Relaxed point defects in In2ZnSnP4 (I-4)

Each is one defect in a periodic cell, named by the atoms that it adds and removes. Nearby atoms may have rearranged, and its site needn't be the most stable one. Unless it was free, the lattice is the bulk crystal's, which may come from another functional.

One P vacancy (In12P23Sn6Zn6, charge -3), relaxed in r2SCAN+rVV10:
47
Lattice="2.8826 -8.6478 -5.7461 2.8826 8.6478 -5.7461 8.6478 -2.8826 5.7461" pbc="T T T"
In 5.704 -2.861 -8.668
Zn 8.486 0.192 -8.482
P 4.302 -4.407 -7.261
P 4.294 1.351 -7.284
P 7.217 -1.362 -7.23
In 2.914 2.885 -5.801
In 2.885 -2.973 -5.714
In 8.642 -2.885 -5.739
Sn 5.694 -0.018 -5.732
Sn 5.56 -6.013 -5.617
In 3.038 -8.316 -5.518
P 7.1 -4.288 -4.325
P 12.864 -4.225 -4.321
P 10.193 -1.494 -4.257
P 7.116 1.496 -4.273
P 4.404 4.326 -4.306
P 4.389 -1.528 -4.212
In 3.477 -6.506 -3.08
In 8.603 -5.738 -2.908
Zn 5.762 -2.977 -2.866
In 2.875 0.009 -2.857
In 8.633 -0.014 -2.892
Zn 5.747 2.911 -2.938
Zn 11.528 -2.925 -2.848
P 4.289 -4.324 -1.577
P 4.377 1.589 -1.553
P 7.139 4.276 -1.561
P 10.143 -9.967 -1.532
P 10.138 -4.283 -1.467
P 7.121 -1.549 -1.499
P 1.299 -1.418 -1.452
P 10.137 1.539 -1.532
P 7.169 -7.261 -1.434
Sn 2.883 -2.825 -0.097
Sn 8.738 -8.606 0.043
In 5.745 -5.688 -0.017
Sn 8.653 -2.878 0.001
In 5.7 0.035 -0.049
Sn 8.631 2.921 -0.031
P 7.254 1.398 1.45
P 7.301 -4.358 1.529
P 10.005 -1.351 1.479
P 4.081 -1.217 1.51
P 10.238 -7.354 1.647
In 5.72 -2.76 2.844
Zn 8.77 -5.808 2.867
Zn 8.635 0.068 2.865

One P vacancy (In12P23Sn6Zn6, charge +1), loosely relaxed in r2SCAN+rVV10:
47
Lattice="2.8826 -8.6478 -5.7461 2.8826 8.6478 -5.7461 8.6478 -2.8826 5.7461" pbc="T T T"
In 5.773 -2.946 -8.608
Zn 8.885 -0.25 -8.373
P 4.316 1.34 -7.308
P 4.272 -4.445 -7.229
P 7.237 -1.377 -7.24
In 2.907 2.885 -5.788
In 8.59 -2.961 -5.734
Sn 5.779 0.012 -5.737
Sn 11.514 0.001 -5.738
In 8.618 2.881 -5.71
Sn 5.764 5.753 -5.738
Sn 5.451 -5.979 -5.55
P 7.013 -4.349 -4.278
P 4.405 -1.492 -4.278
P 10.154 -1.52 -4.271
P 4.427 4.245 -4.255
P 12.94 -4.249 -4.223
P 7.092 1.508 -4.203
In 2.863 -5.68 -2.872
In 8.639 -5.734 -2.93
Zn 5.79 -2.872 -2.917
Zn 11.531 -2.877 -2.903
In 2.934 0.039 -2.899
In 8.656 -0.003 -2.883
Zn 5.72 2.878 -2.805
P 10.154 -9.934 -1.533
P 7.157 -7.249 -1.491
P 4.418 -4.223 -1.517
P 10.134 -4.212 -1.546
P 1.438 -1.506 -1.51
P 7.136 -1.514 -1.522
P 10.17 1.536 -1.526
P 7.163 4.246 -1.507
P 4.278 1.582 -1.418
In 11.542 -5.737 -0.084
In 5.779 0.067 -0.059
Sn 8.655 -2.855 -0.033
Sn 8.687 2.908 -0.025
P 10.021 -7.115 1.455
P 7.321 -4.371 1.475
P 4.271 -1.364 1.455
P 10.022 -1.372 1.47
P 7.313 1.422 1.467
Zn 8.678 0.054 2.826
Zn 8.655 -5.736 2.885
In 5.791 -2.89 2.868
In 8.604 -2.899 5.645

One P vacancy (In12P23Sn6Zn6, charge -1), loosely relaxed in r2SCAN+rVV10:
47
Lattice="2.8826 -8.6478 -5.7461 2.8826 8.6478 -5.7461 8.6478 -2.8826 5.7461" pbc="T T T"
In 5.72 0.29 -11.099
In 5.731 -2.952 -8.612
Zn 8.839 -0.226 -8.49
P 7.212 -1.339 -7.276
P 4.247 1.342 -7.251
P 4.335 -4.476 -7.164
In 2.921 -2.904 -5.766
In 8.681 -2.842 -5.782
Sn 5.726 0.015 -5.733
Sn 5.709 -5.94 -5.481
P 7.173 -4.186 -4.302
P 10.224 -1.467 -4.286
P 7.131 1.497 -4.26
P 4.419 4.266 -4.278
P 12.836 -4.327 -4.212
P 4.394 -1.49 -4.218
In 2.899 -6.169 -3.27
In 8.658 -5.694 -2.944
Zn 5.769 -2.924 -2.888
Zn 11.512 -2.912 -2.859
In 8.666 -0.014 -2.9
Zn 5.771 2.89 -2.898
In 2.891 0.041 -2.822
P 4.275 -4.381 -1.712
P 7.139 -7.242 -1.571
P 10.164 -9.962 -1.478
P 10.144 -4.249 -1.482
P 7.15 -1.543 -1.518
P 10.148 1.541 -1.515
P 4.389 1.602 -1.493
P 7.162 4.26 -1.538
P 1.303 -1.335 -1.341
In 5.695 -5.737 -0.074
Sn 2.833 -2.934 -0.131
In 5.778 0.043 -0.069
Sn 8.66 -8.56 -0.027
Sn 8.658 -2.873 -0.005
In 11.524 -0.003 -0.015
Sn 8.635 2.887 -0.019
P 4.238 -1.425 1.38
P 10.04 -7.133 1.534
P 7.282 -4.391 1.453
P 9.996 -1.369 1.505
P 7.29 1.383 1.493
Zn 8.672 -5.668 2.946
In 5.808 -2.857 2.868
Zn 8.674 0.05 2.906

One P vacancy (In12P23Sn6Zn6, charge -2, atomic moments summing to 0.5 μB), relaxed in r2SCAN+rVV10:
47
Lattice="2.8826 -8.6478 -5.7461 2.8826 8.6478 -5.7461 8.6478 -2.8826 5.7461" pbc="T T T"
In 5.704 -2.937 -8.621
Zn 8.808 -0.172 -8.455
P 7.204 -1.345 -7.266
P 4.242 1.364 -7.256
P 4.314 -4.475 -7.174
In 8.651 -2.865 -5.763
In 2.903 -2.926 -5.745
Sn 5.71 0.023 -5.744
Sn 5.628 -6.045 -5.519
In 3.003 -8.325 -5.396
P 12.873 -4.274 -4.254
P 7.12 -4.246 -4.329
P 10.203 -1.477 -4.28
P 7.134 1.501 -4.273
P 4.414 4.291 -4.28
P 4.4 -1.498 -4.228
In 3.051 -6.191 -3.214
In 8.637 -5.701 -2.948
Zn 5.766 -2.945 -2.89
Zn 11.524 -2.913 -2.862
In 8.658 -0.008 -2.894
Zn 5.776 2.897 -2.913
In 2.889 0.019 -2.83
P 4.269 -4.34 -1.659
P 10.166 -9.976 -1.469
P 7.14 -7.227 -1.533
P 10.143 -4.26 -1.487
P 7.146 -1.552 -1.519
P 10.14 1.547 -1.512
P 4.404 1.589 -1.531
P 7.157 4.269 -1.54
P 1.296 -1.385 -1.403
In 5.698 -5.705 -0.068
Sn 2.85 -2.888 -0.118
In 5.765 0.043 -0.072
Sn 8.675 -8.577 -0.013
Sn 8.66 -2.876 -0.002
In 11.526 0.003 -0.01
Sn 8.641 2.91 -0.008
P 4.22 -1.366 1.424
P 7.276 -4.377 1.471
P 9.989 -1.367 1.51
P 7.28 1.388 1.481
P 10.062 -7.18 1.561
Zn 8.682 -5.71 2.902
In 5.795 -2.825 2.873
Zn 8.646 0.048 2.906

One P vacancy (In12P23Sn6Zn6, charge -4, atomic moments summing to 0.5 μB), relaxed in r2SCAN+rVV10:
47
Lattice="2.8826 -8.6478 -5.7461 2.8826 8.6478 -5.7461 8.6478 -2.8826 5.7461" pbc="T T T"
In 5.693 -2.882 -8.633
P 7.253 -1.361 -7.262
P 4.332 1.376 -7.312
P 4.305 -4.438 -7.216
Sn 5.718 -0.023 -5.77
In 2.93 2.874 -5.806
In 2.876 -2.977 -5.701
In 8.63 -2.899 -5.74
In 3.138 -8.342 -5.478
Sn 5.494 -6.085 -5.486
P 7.101 -4.307 -4.312
P 12.891 -4.221 -4.313
P 10.196 -1.493 -4.266
P 7.126 1.493 -4.29
P 4.404 4.312 -4.287
P 4.405 -1.517 -4.227
In 3.486 -6.401 -3.178
Zn 5.523 -8.413 -2.9
In 8.595 -5.749 -2.886
Zn 5.772 -2.97 -2.873
Zn 11.546 -2.904 -2.854
In 8.639 -0.012 -2.898
Zn 5.758 2.882 -2.926
In 2.895 0.01 -2.84
P 4.289 -4.317 -1.592
P 7.149 4.264 -1.552
P 10.17 -9.988 -1.481
P 7.123 -7.305 -1.488
P 10.152 -4.272 -1.471
P 7.127 -1.541 -1.498
P 1.313 -1.446 -1.462
P 10.129 1.541 -1.516
P 4.372 1.599 -1.525
In 5.748 -5.7 -0.056
Sn 2.897 -2.849 -0.081
Sn 8.725 -8.573 0.033
Sn 8.661 -2.873 -0.002
In 5.69 0.032 -0.042
Sn 8.632 2.915 -0.002
P 7.267 -4.337 1.501
P 10.011 -1.352 1.486
P 4.107 -1.257 1.522
P 7.253 1.385 1.471
P 10.128 -7.254 1.652
Zn 8.696 -5.759 2.846
In 5.733 -2.751 2.865
Zn 8.634 0.056 2.896

One Zn vacancy (In12P24Sn6Zn5, charge -2), loosely relaxed in r2SCAN+rVV10:
47
Lattice="2.8826 -8.6478 -5.7461 2.8826 8.6478 -5.7461 8.6478 -2.8826 5.7461" pbc="T T T"
In 5.808 -2.939 -8.676
Zn 8.644 -0.018 -8.626
In 5.766 2.882 -8.6
P 7.264 -1.379 -7.254
P 4.268 -4.418 -7.243
P 4.281 1.346 -7.211
Sn 5.803 -5.82 -5.793
In 8.698 -2.959 -5.821
Sn 11.527 -0.005 -5.75
In 2.9 -2.874 -5.747
In 14.401 -2.883 -5.746
Sn 5.842 0.018 -5.706
In 8.578 2.835 -5.675
In 2.945 2.94 -5.686
Sn 5.71 5.746 -5.711
P 7.11 -4.272 -4.263
P 10.17 -1.516 -4.263
P 4.404 -7.257 -4.248
P 12.884 -4.279 -4.24
P 4.415 -1.482 -4.246
P 6.992 1.587 -4.114
P 4.552 4.178 -4.135
In 8.633 -5.77 -2.882
Zn 5.76 -2.891 -2.873
Zn 11.546 -2.872 -2.861
In 8.621 0.038 -2.928
Zn 11.52 2.893 -2.869
In 2.947 0.058 -2.815
In 8.58 5.719 -2.835
P 4.497 1.679 -1.621
P 7.038 4.082 -1.64
P 10.127 -10.007 -1.517
P 7.128 -7.29 -1.484
P 4.375 -4.233 -1.476
P 10.137 -4.234 -1.498
P 1.392 -1.507 -1.511
P 7.15 -1.519 -1.509
P 10.156 1.519 -1.488
In 5.713 0.055 -0.067
Sn 8.612 2.931 -0.056
Sn 8.64 -2.866 0.005
P 10.004 -7.147 1.5
P 7.281 -4.372 1.497
P 4.245 -1.375 1.478
P 10.019 -1.383 1.506
P 7.288 1.393 1.475
Zn 8.643 0.008 2.857

One Sn vacancy (In12P24Sn5Zn6, charge -4), loosely relaxed in r2SCAN+rVV10:
47
Lattice="2.8826 -8.6478 -5.7461 2.8826 8.6478 -5.7461 8.6478 -2.8826 5.7461" pbc="T T T"
In 5.77 -0.004 -11.457
In 5.898 -2.8 -8.533
Zn 8.572 -0.135 -8.539
In 5.645 2.791 -8.518
P 4.282 -4.383 -7.243
P 7.097 -1.182 -7.061
P 4.435 1.174 -7.054
In 8.572 -2.788 -5.85
In 2.961 2.784 -5.847
Sn 5.765 5.723 -5.756
Sn 5.762 -5.776 -5.745
Sn 11.506 0.019 -5.728
In 8.518 2.777 -5.657
In 3.001 -2.789 -5.643
P 6.91 1.282 -4.453
P 4.609 -1.304 -4.431
P 7.115 -4.251 -4.253
P 4.413 -7.262 -4.213
P 12.882 -4.259 -4.195
P 10.152 -1.498 -4.249
P 4.397 4.252 -4.249
Zn 5.632 -2.818 -2.958
In 2.981 -0.105 -2.972
In 8.548 0.1 -2.986
Zn 5.879 2.795 -2.984
In 8.631 -5.741 -2.852
Zn 11.528 2.87 -2.867
In 8.649 5.741 -2.874
Zn 11.594 -2.735 -2.792
P 10.143 -9.998 -1.489
P 7.126 -7.301 -1.507
P 4.383 -4.266 -1.516
P 10.172 -4.229 -1.496
P 1.392 -1.516 -1.494
P 7.15 -1.545 -1.534
P 4.378 1.535 -1.528
P 10.134 1.501 -1.498
P 7.138 4.217 -1.494
Sn 8.655 -2.875 -0.011
In 5.772 -0.004 -0.04
Sn 8.683 2.902 0.003
P 10.028 -7.14 1.489
P 7.284 -4.4 1.472
P 4.244 -1.391 1.487
P 10.021 -1.391 1.508
P 7.29 1.399 1.495
Zn 8.671 0.01 2.877

One Sn vacancy (In12P24Sn5Zn6, charge -3, atomic moments summing to 0.5 μB), relaxed in r2SCAN+rVV10:
47
Lattice="2.8826 -8.6478 -5.7461 2.8826 8.6478 -5.7461 8.6478 -2.8826 5.7461" pbc="T T T"
In 5.773 -0.004 -11.465
In 5.853 -2.816 -8.561
Zn 8.606 -0.087 -8.575
In 5.713 2.82 -8.549
P 4.272 -4.379 -7.247
P 7.131 -1.2 -7.153
P 4.371 1.214 -7.175
Sn 5.771 -5.769 -5.77
In 8.552 -2.777 -5.798
In 2.976 2.782 -5.777
Sn 11.504 0.002 -5.725
Sn 5.763 5.721 -5.749
In 2.986 -2.804 -5.63
In 8.546 2.79 -5.635
P 4.582 -1.309 -4.438
P 6.942 1.321 -4.429
P 7.095 -4.244 -4.251
P 4.429 -7.255 -4.235
P 12.875 -4.273 -4.226
P 10.134 -1.486 -4.225
P 4.418 4.244 -4.224
Zn 5.628 -2.805 -2.951
In 2.975 -0.118 -2.959
In 8.55 0.118 -2.956
Zn 5.89 2.804 -2.952
In 8.623 -5.744 -2.86
Zn 11.534 2.86 -2.856
In 8.648 5.739 -2.87
Zn 11.548 -2.826 -2.828
P 10.142 -9.998 -1.491
P 7.13 -7.29 -1.493
P 4.401 -4.261 -1.498
P 10.151 -4.248 -1.482
P 1.39 -1.525 -1.487
P 7.156 -1.541 -1.541
P 4.381 1.527 -1.536
P 10.162 1.484 -1.479
P 7.126 4.243 -1.476
Sn 8.652 -2.866 -0.004
In 5.772 -0.007 -0.04
Sn 8.668 2.884 -0.006
P 10.016 -7.155 1.497
P 7.303 -4.396 1.487
P 4.249 -1.394 1.486
P 10.028 -1.394 1.521
P 7.284 1.394 1.498
Zn 8.666 0.012 2.878

One In vacancy (In11P24Sn6Zn6, charge -3), loosely relaxed in r2SCAN+rVV10:
47
Lattice="2.8826 -8.6478 -5.7461 2.8826 8.6478 -5.7461 8.6478 -2.8826 5.7461" pbc="T T T"
In 5.773 -2.905 -8.612
P 4.472 1.498 -7.447
P 4.282 -4.417 -7.202
P 7.266 -1.348 -7.249
In 2.987 2.806 -5.869
Sn 5.674 0.035 -5.828
Sn 5.715 -5.851 -5.661
In 8.644 -2.871 -5.74
In 2.968 -8.556 -5.632
P 7.111 1.481 -4.294
P 4.415 4.275 -4.287
P 7.122 -4.27 -4.245
P 12.89 -4.258 -4.228
P 4.424 -1.508 -4.245
P 10.197 -1.502 -4.248
P 4.257 -7.056 -4.043
Zn 5.692 -8.582 -2.963
In 2.88 -0.022 -2.869
In 8.636 -0.003 -2.904
Zn 5.771 2.877 -2.912
In 8.646 -5.758 -2.85
Zn 5.689 -2.967 -2.802
Zn 11.594 -2.824 -2.78
P 4.158 -4.397 -1.719
P 10.15 -9.985 -1.458
P 7.14 -7.309 -1.502
P 10.183 -4.257 -1.46
P 7.144 -1.552 -1.506
P 1.342 -1.507 -1.477
P 4.385 1.537 -1.5
P 10.152 1.52 -1.517
P 7.154 4.233 -1.502
In 5.659 -5.696 -0.139
Sn 2.945 -2.934 -0.106
Sn 8.658 -2.889 0.008
In 5.762 -0.009 -0.002
Sn 8.68 2.885 -0.004
Sn 8.701 -8.547 0.08
In 11.463 -5.863 0.13
P 7.25 -4.388 1.462
P 4.214 -1.391 1.489
P 10.035 -1.363 1.475
P 7.304 1.39 1.499
P 10.14 -7.329 1.712
Zn 8.69 -5.804 2.781
In 5.781 -2.852 2.883
Zn 8.67 0 2.898

One In vacancy (In11P24Sn6Zn6, charge -2, atomic moments summing to 0.6 μB), loosely relaxed in r2SCAN+rVV10:
47
Lattice="2.8826 -8.6478 -5.7461 2.8826 8.6478 -5.7461 8.6478 -2.8826 5.7461" pbc="T T T"
In 5.779 -2.901 -8.624
P 4.474 1.504 -7.465
P 4.282 -4.412 -7.221
P 7.26 -1.348 -7.248
In 2.989 2.802 -5.868
Sn 5.676 0.047 -5.828
In 2.935 -8.576 -5.652
Sn 5.722 -5.824 -5.68
In 8.642 -2.876 -5.739
In 2.851 -2.959 -5.642
P 7.104 1.482 -4.285
P 4.416 4.269 -4.289
P 7.121 -4.265 -4.242
P 12.883 -4.258 -4.227
P 4.433 -1.497 -4.247
P 10.186 -1.513 -4.241
P 4.264 -7.082 -4.078
Zn 5.705 -8.59 -2.902
In 8.652 -5.756 -2.856
In 2.883 -0.017 -2.874
In 8.63 -0.005 -2.898
Zn 5.761 2.878 -2.902
Zn 5.696 -2.96 -2.799
Zn 11.591 -2.829 -2.767
P 4.167 -4.386 -1.72
P 10.154 -9.992 -1.484
P 7.152 -7.293 -1.488
P 10.174 -4.254 -1.46
P 7.142 -1.553 -1.504
P 1.362 -1.507 -1.474
P 4.381 1.531 -1.495
P 10.144 1.512 -1.51
P 7.147 4.231 -1.503
In 5.65 -5.697 -0.121
Sn 2.946 -2.941 -0.091
Sn 8.658 -2.886 0.014
In 5.767 -0.007 0
Sn 8.674 2.889 -0.001
Sn 8.695 -8.595 0.07
P 7.266 -4.407 1.464
P 4.207 -1.375 1.489
P 10.04 -1.363 1.472
P 7.305 1.391 1.495
P 10.132 -7.299 1.672
Zn 8.678 -5.796 2.847
In 5.77 -2.865 2.884
Zn 8.675 0.002 2.884

One interstitial P atom (In12P25Sn6Zn6, charge +1), loosely relaxed in r2SCAN+rVV10:
49
Lattice="2.8826 -8.6478 -5.7461 2.8826 8.6478 -5.7461 8.6478 -2.8826 5.7461" pbc="T T T"
In 5.797 -2.859 -8.645
P 7.298 -1.355 -7.265
P 4.303 1.318 -7.289
P 4.281 -4.296 -7.179
Sn 5.785 -0.014 -5.767
In 2.971 2.875 -5.812
Sn 5.753 -5.72 -5.725
In 8.636 -2.874 -5.732
Sn 11.487 0.031 -5.708
P 4.441 -7.278 -4.272
P 12.873 -4.259 -4.253
P 4.429 -1.498 -4.258
P 7.118 1.496 -4.262
P 4.424 4.297 -4.288
P 7.116 -4.248 -4.228
P 10.173 -1.512 -4.24
Zn 5.783 -8.658 -2.894
In 2.913 -5.788 -2.891
Zn 5.738 -2.899 -2.883
Zn 11.508 -2.898 -2.857
In 2.87 -0.029 -2.931
In 8.648 -0.002 -2.906
Zn 11.559 2.838 -2.879
Zn 5.742 2.883 -2.95
In 8.61 -5.696 -2.792
In 8.551 5.436 -2.847
P 7.115 -1.5 -1.556
P 4.259 1.629 -1.611
P 10.074 -10.022 -1.474
P 7.137 -7.308 -1.514
P 4.386 -4.248 -1.51
P 1.404 -1.555 -1.544
P 10.175 1.489 -1.532
P 10.08 -4.143 -1.443
P 7.057 4.09 -1.396
In 5.654 0.094 -0.257
In 5.758 -5.792 -0.035
In 11.46 -5.685 0.021
Sn 2.924 -2.859 -0.012
In 0.07 -0.069 -0.003
Sn 8.717 2.799 0.015
Sn 8.541 -2.77 0.07
P 10.028 -7.165 1.506
P 7.318 -4.46 1.482
P 10.081 -1.355 1.457
P 4.337 -1.344 1.542
P 7.187 1.373 1.563
P 6.633 -0.712 2.234
Zn 8.944 0.03 2.925

One interstitial P atom (In12P25Sn6Zn6, charge +3), loosely relaxed in r2SCAN+rVV10:
49
Lattice="2.8826 -8.6478 -5.7461 2.8826 8.6478 -5.7461 8.6478 -2.8826 5.7461" pbc="T T T"
In 5.802 -2.888 -8.621
In 5.724 2.883 -8.594
P 4.178 -4.359 -7.326
P 7.253 -1.302 -7.289
P 4.256 1.336 -7.235
Sn 5.515 -5.777 -5.797
In 8.693 -2.638 -5.758
Sn 5.78 0.025 -5.759
In 2.903 2.857 -5.751
P 8.627 -5.761 -5.727
In 2.887 -2.87 -5.717
Sn 11.534 0.031 -5.706
In 8.628 2.885 -5.726
P 7.219 -4.392 -4.422
P 4.473 -1.505 -4.254
P 4.401 4.27 -4.272
P 4.352 -7.271 -4.221
P 12.931 -4.233 -4.201
P 10.218 -1.454 -4.181
P 7.139 1.48 -4.236
Zn 5.763 2.879 -2.998
Zn 5.767 -8.615 -2.911
Zn 5.751 -2.889 -2.851
Zn 11.541 -2.886 -2.87
In 2.86 -0.049 -2.931
In 8.668 0.036 -2.842
In 8.636 -5.76 -2.621
P 10.09 -10.004 -1.477
P 7.099 -7.329 -1.456
P 4.396 -4.267 -1.515
P 10.19 -4.193 -1.454
P 7.208 -1.594 -1.545
P 1.397 -1.509 -1.492
P 10.239 1.522 -1.528
P 4.409 1.584 -1.405
P 7.112 4.164 -1.381
Sn 2.879 -2.913 -0.036
Sn 8.658 -2.897 0.039
In 5.732 -0.246 -0.034
Sn 8.871 2.886 -0.001
P 7.164 1.495 1.354
P 10.021 -7.129 1.51
P 7.293 -4.41 1.512
P 4.179 -1.44 1.531
P 9.988 -1.343 1.513
In 5.794 -2.87 2.829
Zn 8.702 -5.734 2.858
Zn 8.59 -0.055 2.894
In 8.644 -2.877 5.733

One interstitial P atom (In12P25Sn6Zn6, charge -1), loosely relaxed in r2SCAN+rVV10:
49
Lattice="2.8826 -8.6478 -5.7461 2.8826 8.6478 -5.7461 8.6478 -2.8826 5.7461" pbc="T T T"
In 5.808 -0.012 -11.451
In 5.737 -2.915 -8.685
Zn 8.589 0.063 -8.503
P 4.295 1.323 -7.36
P 4.271 -4.45 -7.278
P 7.215 -1.381 -7.268
In 3.01 2.959 -5.916
Sn 5.774 -5.784 -5.771
In 8.615 -2.897 -5.781
Sn 5.707 -0.027 -5.781
In 8.279 3.097 -5.778
Sn 11.029 0.281 -5.56
P 4.453 -7.282 -4.258
P 7.135 -4.312 -4.257
P 12.857 -4.245 -4.285
P 4.376 -1.551 -4.3
P 4.427 4.331 -4.33
P 10.014 -1.504 -4.168
P 7.001 1.497 -4.244
In 2.88 -5.779 -2.961
Zn 5.729 -2.945 -2.906
Zn 11.497 -2.891 -2.916
In 2.848 -0.053 -2.891
Zn 5.638 2.887 -2.887
In 8.805 5.449 -2.918
In 8.638 -5.861 -2.834
In 8.49 0.008 -2.806
P 9.141 -8.839 -1.967
P 10.125 -4.251 -1.559
P 4.144 -4.08 -1.576
P 10.128 1.537 -1.599
P 1.325 -1.539 -1.525
P 7.027 -1.548 -1.453
P 4.368 1.467 -1.479
P 7.115 4.206 -1.53
P 6.802 -6.995 -1.436
In 11.474 -5.812 -0.073
Sn 8.642 -2.881 -0.062
Sn 8.671 2.888 -0.076
Sn 2.999 -2.552 0.137
In 5.778 0.024 0.128
P 7.313 -4.536 1.287
P 10.207 -1.416 1.263
P 9.955 -7.176 1.451
P 7.429 1.434 1.489
P 4.794 -1.005 2.265
Zn 8.946 -0.043 2.628
Zn 8.668 -5.766 2.819
P 7.747 -1.743 3.812

One interstitial P atom (In12P25Sn6Zn6, charge -3), relaxed in r2SCAN+rVV10:
49
Lattice="2.8826 -8.6478 -5.7461 2.8826 8.6478 -5.7461 8.6478 -2.8826 5.7461" pbc="T T T"
In 5.855 -0.021 -11.372
In 5.764 -2.787 -8.665
P 4.451 -4.429 -7.174
P 7.347 -1.39 -7.205
P 4.308 1.347 -7.228
In 2.951 -2.903 -5.832
In 8.793 -2.919 -5.764
Sn 5.838 0.001 -5.753
Sn 5.868 -5.746 -5.637
In 8.56 2.915 -5.539
P 12.939 -4.312 -4.373
P 10.32 -1.553 -4.275
P 4.421 -1.476 -4.274
P 4.384 4.328 -4.311
P 4.539 -7.257 -4.165
P 7.199 -4.18 -4.218
P 7.056 1.473 -4.106
P 11.206 -6.413 -3.749
P 9.423 -7.756 -3.559
In 8.764 -0.08 -2.95
In 2.948 -5.777 -2.852
Zn 11.713 -2.966 -2.948
Zn 5.771 -2.851 -2.886
In 2.886 0.056 -2.922
Zn 5.696 3.032 -2.881
Zn 5.871 -8.699 -2.836
In 8.369 -5.732 -2.649
P 10.273 1.506 -1.677
P 10.183 -4.275 -1.572
P 4.322 1.628 -1.566
P 7.217 4.309 -1.618
P 4.425 -4.229 -1.459
P 7.213 -1.554 -1.542
P 1.446 -1.483 -1.511
P 10.326 -10.006 -1.431
P 6.983 -7.317 -1.229
Sn 8.151 2.225 -0.45
In 5.97 0.25 -0.187
Sn 8.704 -2.903 -0.051
In 11.544 0.055 -0.068
Sn 8.747 -8.64 -0.013
Sn 2.928 -2.826 0.008
P 4.336 -1.291 1.376
P 10.009 -1.339 1.429
P 10.11 -7.128 1.484
P 7.331 -4.31 1.528
Zn 8.746 -5.715 2.816
In 5.837 -2.724 2.864
Zn 8.832 0.036 2.905

One interstitial P atom (In12P25Sn6Zn6, charge +2, atomic moments summing to 0.5 μB), loosely relaxed in r2SCAN+rVV10:
49
Lattice="2.8826 -8.6478 -5.7461 2.8826 8.6478 -5.7461 8.6478 -2.8826 5.7461" pbc="T T T"
In 5.806 -2.864 -8.656
In 5.739 2.879 -8.605
P 4.189 -4.325 -7.333
P 7.266 -1.309 -7.291
P 4.26 1.34 -7.24
Sn 5.544 -5.769 -5.831
In 8.703 -2.747 -5.81
Sn 5.789 0.018 -5.764
In 2.906 2.88 -5.758
In 2.895 -2.865 -5.711
Sn 11.545 -0.001 -5.722
In 8.625 2.89 -5.71
P 8.498 -5.932 -5.371
P 7.184 -4.354 -4.361
P 4.418 4.263 -4.263
P 4.363 -7.267 -4.248
P 12.926 -4.236 -4.247
P 4.47 -1.5 -4.248
P 10.196 -1.481 -4.227
P 7.119 1.493 -4.231
Zn 5.772 -8.625 -2.939
Zn 11.563 -2.867 -2.912
In 2.876 -0.013 -2.905
In 8.677 0.036 -2.883
Zn 5.774 2.891 -2.917
In 8.646 5.725 -2.889
Zn 5.739 -2.869 -2.817
In 8.633 -5.738 -2.52
P 7.224 -1.575 -1.554
P 10.102 -10.011 -1.508
P 4.387 -4.26 -1.505
P 10.22 -4.158 -1.451
P 1.394 -1.524 -1.522
P 10.219 1.522 -1.538
P 4.387 1.56 -1.468
P 7.15 4.211 -1.472
P 7.088 -7.342 -1.447
In 5.723 -0.22 -0.072
Sn 8.801 2.915 -0.055
Sn 2.872 -2.898 -0.029
Sn 8.666 -2.868 0.036
P 7.197 1.486 1.395
P 10.019 -7.14 1.496
P 7.312 -4.387 1.489
P 4.21 -1.428 1.51
P 9.995 -1.327 1.51
Zn 8.682 -5.748 2.84
Zn 8.626 -0.056 2.935
In 8.649 -2.88 5.705

One interstitial P atom (In12P25Sn6Zn6, charge -2, atomic moments summing to 0.5 μB), loosely relaxed in r2SCAN+rVV10:
49
Lattice="2.8826 -8.6478 -5.7461 2.8826 8.6478 -5.7461 8.6478 -2.8826 5.7461" pbc="T T T"
In 5.77 -2.945 -8.691
Zn 8.517 0.07 -8.557
P 4.314 1.299 -7.36
P 4.29 -4.459 -7.292
P 7.227 -1.391 -7.277
In 3.009 2.921 -5.907
Sn 5.779 -5.796 -5.774
In 8.638 -2.922 -5.804
Sn 5.738 -0.028 -5.779
In 8.293 3.142 -5.777
In 14.393 -2.868 -5.73
Sn 10.751 0.519 -5.428
P 4.403 -7.282 -4.302
P 7.153 -4.313 -4.289
P 12.879 -4.294 -4.294
P 4.415 -1.549 -4.29
P 7.055 1.476 -4.25
P 4.454 4.294 -4.338
P 10.069 -1.624 -4.194
In 2.891 -5.762 -2.952
In 8.676 -5.874 -2.865
Zn 5.761 -2.957 -2.902
Zn 11.519 -2.957 -2.9
In 2.864 -0.07 -2.885
In 8.556 -0.086 -2.855
Zn 5.672 2.845 -2.895
In 8.811 5.52 -2.912
P 8.996 -8.719 -1.822
P 6.671 -6.851 -1.652
P 4.135 -4.038 -1.568
P 10.162 1.495 -1.63
P 7.144 4.185 -1.559
P 10.151 -4.297 -1.533
P 1.3 -1.508 -1.512
P 4.384 1.447 -1.473
P 7.048 -1.562 -1.437
Sn 8.656 -2.916 -0.057
Sn 8.704 2.857 -0.113
In 11.515 -5.839 -0.037
Sn 2.981 -2.53 0.144
In 5.779 -0.006 0.151
P 7.322 -4.527 1.337
P 10.191 -1.436 1.291
P 10.006 -7.198 1.432
P 7.455 1.424 1.454
P 4.777 -0.93 2.33
Zn 8.911 -0.06 2.645
Zn 8.74 -5.794 2.81
P 7.633 -1.604 3.897
